Relaxed structures: P63/mmc Zr(0001) on Pmn21 AgCu2PS4(010)

15 cells of Zr(0001) on 3 of AgCu2PS4(010), with [1-210] along [101]; the film is strained by +2.6% and +0.2% in the plane and −0.9% along its normal. The learned potential PET-MAD placed the film on the substrate, for up to three pairs of terminations. DFT then relaxed up to 6 Å on each side of the interface, with the rest of the substrate held and the rest of the film rigid, and the same atoms of each slab alone.

The interface (Ag18Cu36P18S72Zr75), relaxed in r2SCAN+rVV10:
219
Lattice="6.148 7.5813 0 -12.296 7.5813 0 0 0 43.2" pbc="T T F"
S -0.814 2.127 7.107
S -6.961 5.477 7.12
S -0.813 5.477 7.12
S -6.962 9.708 7.107
S -0.814 9.708 7.107
S -6.961 13.058 7.12
S -4.133 3.796 7.615
S 2.015 3.796 7.615
S -4.133 11.377 7.615
Cu -2.884 1.991 7.906
Cu -9.034 5.6 7.911
Cu -2.886 5.6 7.911
Cu 3.262 5.6 7.911
Cu -9.032 9.573 7.906
Cu -2.884 9.573 7.906
P -0.052 3.799 8.015
P -6.2 11.38 8.015
P -0.052 11.38 8.015
Ag -6.213 7.596 8.348
Ag -0.065 7.596 8.348
Ag 6.083 7.596 8.348
S -9.833 7.587 8.531
S -3.685 7.587 8.531
S 2.463 7.587 8.531
Ag -3.074 3.795 10.084
S -0.529 3.791 10.076
Ag 3.074 3.795 10.084
S -6.677 11.373 10.076
Ag -3.074 11.376 10.084
S -0.529 11.373 10.076
P -9.245 7.584 10.525
P -3.097 7.584 10.525
P 3.051 7.584 10.525
S -7.184 7.581 10.72
S -1.036 7.581 10.72
S 5.112 7.581 10.72
Cu 0.013 1.934 11.248
Cu -6.135 9.515 11.248
Cu 0.013 9.515 11.248
Cu -6.141 5.644 11.254
Cu 0.007 5.644 11.254
Cu -6.141 13.225 11.254
S -3.873 5.887 11.422
S 2.275 5.887 11.422
S -10.017 9.283 11.422
S -3.869 9.283 11.422
S 2.279 9.283 11.422
S -3.873 13.468 11.422
S -0.786 2.115 13.415
S -6.934 5.466 13.415
S -0.786 5.466 13.415
S -6.934 9.696 13.415
S -0.786 9.696 13.415
S -6.934 13.047 13.415
Cu -9.191 5.706 13.558
Cu -3.043 5.706 13.558
Cu 3.105 5.706 13.558
Cu -9.191 9.456 13.558
Cu -3.043 9.456 13.558
Cu 3.105 9.456 13.558
S -4.114 3.791 14.152
S 2.034 3.791 14.152
S -4.114 11.372 14.152
P -0.024 3.791 14.359
P -6.172 11.372 14.359
P -0.024 11.372 14.359
Ag -12.283 7.581 14.605
Ag -6.135 7.581 14.605
Ag 0.013 7.581 14.605
S -9.785 7.581 14.706
S -3.637 7.581 14.706
S 2.511 7.581 14.706
S -0.563 3.791 16.361
S -6.711 11.372 16.361
S -0.563 11.372 16.361
Ag -3.061 3.791 16.462
Ag -9.209 11.372 16.462
Ag -3.062 11.372 16.462
P -9.246 7.581 16.708
P -3.098 7.581 16.708
P 3.05 7.581 16.708
S -7.188 7.581 16.915
S -1.04 7.581 16.915
S 5.108 7.581 16.915
Cu 0.031 1.916 17.509
Cu -6.117 5.666 17.509
Cu 0.031 5.666 17.509
Cu -6.117 9.497 17.509
Cu 0.031 9.497 17.509
Cu -6.117 13.247 17.509
S -3.86 5.906 17.652
S 2.288 5.906 17.652
S -10.008 9.257 17.652
S -3.86 9.257 17.652
S 2.288 9.257 17.652
S -3.86 13.487 17.652
S -6.947 5.333 19.612
S -6.992 9.739 19.592
S -0.761 2.119 19.691
S -0.762 5.57 19.651
S -0.763 9.516 19.683
S -6.896 13.193 19.69
Cu -3.03 5.486 19.778
Cu -9.257 5.84 19.786
Cu 3.106 5.857 19.847
Cu -9.26 9.586 19.784
Cu -3.134 9.32 19.861
Cu 3.104 9.285 19.86
S -4.152 11.389 20.313
P -0.052 3.837 20.539
S 2.029 3.903 20.539
P -6.237 11.422 20.48
S -4.063 3.637 20.616
S -4.101 7.336 20.592
P -0.008 11.237 20.571
S -9.987 7.723 20.904
Ag 0.244 7.497 21.241
Ag -6.503 7.417 21.278
S 2.718 7.554 21.336
Ag 6.084 7.527 21.725
P -3.521 8.617 22.088
Ag -3.038 12.616 22.313
S -0.813 4.045 22.506
S -6.951 11.364 22.457
S -0.641 11.379 22.513
P -8.582 7.557 22.556
Ag -9.525 10.236 22.704
S -1.773 7.779 22.85
P 4.033 7.615 23.144
Ag -3.17 3.229 23.315
Cu -7.2 9.213 23.29
Cu -0.958 1.904 23.449
Cu 0.259 5.441 23.848
Cu -1.519 9.691 24.018
Cu -5.494 11.776 24.02
Cu 0.639 10.8 24.247
S 2.5 4.869 24.292
S -3.731 5.653 24.432
S 1.036 1.971 24.49
S -7.019 6.288 24.52
S 0.848 7.697 24.522
S -3.237 11.362 24.535
S -5.168 14.07 24.494
S -5.28 8.858 24.565
Zr -9.031 7.575 25.18
Zr -7.627 13.271 25.21
Zr -1.732 6.791 25.419
Zr 3.191 8.56 25.566
Zr -0.675 3.583 25.934
Zr -5.223 6.881 26.145
Zr -9.671 10.639 26.064
Zr -1.267 12.038 26.105
Zr -3.276 9.439 26.177
Zr -6.606 10.198 26.175
Zr 0.177 0.493 26.329
Zr -3.893 3.938 26.267
Zr 1.285 5.967 26.329
Zr 0.043 9.233 26.353
Zr -4.557 12.528 26.441
Zr 3.219 6.746 28.419
Zr -1.257 1.815 28.523
Zr -2.114 4.771 28.49
Zr -9.988 8.667 28.486
Zr 0.987 3.949 28.602
Zr -5.61 5.042 28.627
Zr -8.778 5.758 28.601
Zr -0.348 7.222 28.629
Zr -3.47 7.587 28.566
Zr -6.887 8.207 28.561
Zr 1.86 9.579 28.636
Zr -8.076 11.363 28.553
Zr -1.634 10.312 28.68
Zr -4.819 10.559 28.685
Zr -6.077 13.757 28.701
Zr -0.788 3.505 31.125
Zr -4.067 4.011 31.125
Zr 1.261 6.032 31.125
Zr -2.018 6.538 31.125
Zr -5.297 7.043 31.125
Zr -8.576 7.549 31.125
Zr -11.855 8.054 31.125
Zr 3.31 8.56 31.125
Zr 0.031 9.065 31.125
Zr -3.247 9.57 31.125
Zr -6.526 10.076 31.125
Zr -9.805 10.581 31.125
Zr -1.198 12.098 31.125
Zr -4.477 12.603 31.125
Zr -7.756 13.108 31.125
Zr -1.056 1.605 33.719
Zr 0.994 4.133 33.719
Zr -2.285 4.638 33.719
Zr -5.564 5.143 33.719
Zr -8.843 5.649 33.719
Zr 3.043 6.66 33.719
Zr -0.236 7.165 33.719
Zr -3.515 7.67 33.719
Zr -6.794 8.176 33.719
Zr -10.073 8.681 33.719
Zr 1.813 9.692 33.719
Zr -1.466 10.198 33.719
Zr -4.745 10.703 33.719
Zr -8.023 11.208 33.719
Zr -5.974 13.736 33.719
Zr -0.798 3.495 36.126
Zr -4.077 4.001 36.126
Zr 1.251 6.022 36.126
Zr -2.028 6.528 36.126
Zr -5.307 7.033 36.126
Zr -8.586 7.539 36.126
Zr -11.865 8.044 36.126
Zr 3.3 8.55 36.126
Zr 0.021 9.055 36.126
Zr -3.258 9.56 36.126
Zr -6.536 10.066 36.126
Zr -9.815 10.571 36.126
Zr -1.208 12.088 36.126
Zr -4.487 12.593 36.126
Zr -7.766 13.098 36.126

The strained slab of P63/mmc Zr(0001) alone (Zr75), relaxed in r2SCAN+rVV10:
75
Lattice="6.148 7.5813 0 -12.296 7.5813 0 0 0 23.04" pbc="T T F"
Zr 0.414 0.527 6.524
Zr 2.463 3.054 6.524
Zr -0.816 3.559 6.524
Zr -4.095 4.065 6.524
Zr -7.374 4.57 6.524
Zr 4.512 5.581 6.524
Zr 1.233 6.087 6.524
Zr -2.046 6.592 6.524
Zr -5.325 7.097 6.524
Zr -8.603 7.603 6.524
Zr 3.283 8.614 6.524
Zr 0.004 9.119 6.524
Zr -3.275 9.624 6.524
Zr -6.554 10.13 6.524
Zr -4.505 12.657 6.524
Zr -1.074 1.67 8.932
Zr 0.976 4.197 8.932
Zr -2.303 4.702 8.932
Zr -5.582 5.208 8.932
Zr -8.861 5.713 8.932
Zr 3.025 6.724 8.932
Zr -0.254 7.229 8.932
Zr -3.533 7.735 8.932
Zr -6.812 8.24 8.932
Zr -10.091 8.746 8.932
Zr 1.796 9.756 8.932
Zr -1.483 10.262 8.932
Zr -4.762 10.767 8.932
Zr -8.041 11.273 8.932
Zr -5.992 13.8 8.932
Zr 0.424 0.535 11.516
Zr 2.473 3.062 11.516
Zr -0.806 3.567 11.516
Zr -4.085 4.073 11.516
Zr -7.364 4.578 11.516
Zr 4.522 5.589 11.516
Zr 1.243 6.094 11.516
Zr -2.035 6.6 11.516
Zr -5.314 7.105 11.516
Zr -8.593 7.611 11.516
Zr 3.293 8.621 11.516
Zr 0.014 9.127 11.516
Zr -3.265 9.632 11.516
Zr -6.544 10.138 11.516
Zr -4.495 12.665 11.516
Zr -1.073 1.667 14.109
Zr 0.976 4.194 14.109
Zr -2.303 4.7 14.109
Zr -5.582 5.205 14.109
Zr -8.861 5.711 14.109
Zr 3.025 6.722 14.109
Zr -0.254 7.227 14.109
Zr -3.533 7.732 14.109
Zr -6.811 8.238 14.109
Zr -10.09 8.743 14.109
Zr 1.796 9.754 14.109
Zr -1.483 10.259 14.109
Zr -4.762 10.765 14.109
Zr -8.041 11.27 14.109
Zr -5.992 13.797 14.109
Zr 0.413 0.525 16.516
Zr 2.463 3.052 16.516
Zr -0.816 3.557 16.516
Zr -4.095 4.063 16.516
Zr -7.374 4.568 16.516
Zr 4.512 5.579 16.516
Zr 1.233 6.084 16.516
Zr -2.046 6.59 16.516
Zr -5.325 7.095 16.516
Zr -8.604 7.601 16.516
Zr 3.283 8.611 16.516
Zr 0.004 9.117 16.516
Zr -3.275 9.622 16.516
Zr -6.554 10.128 16.516
Zr -4.505 12.655 16.516
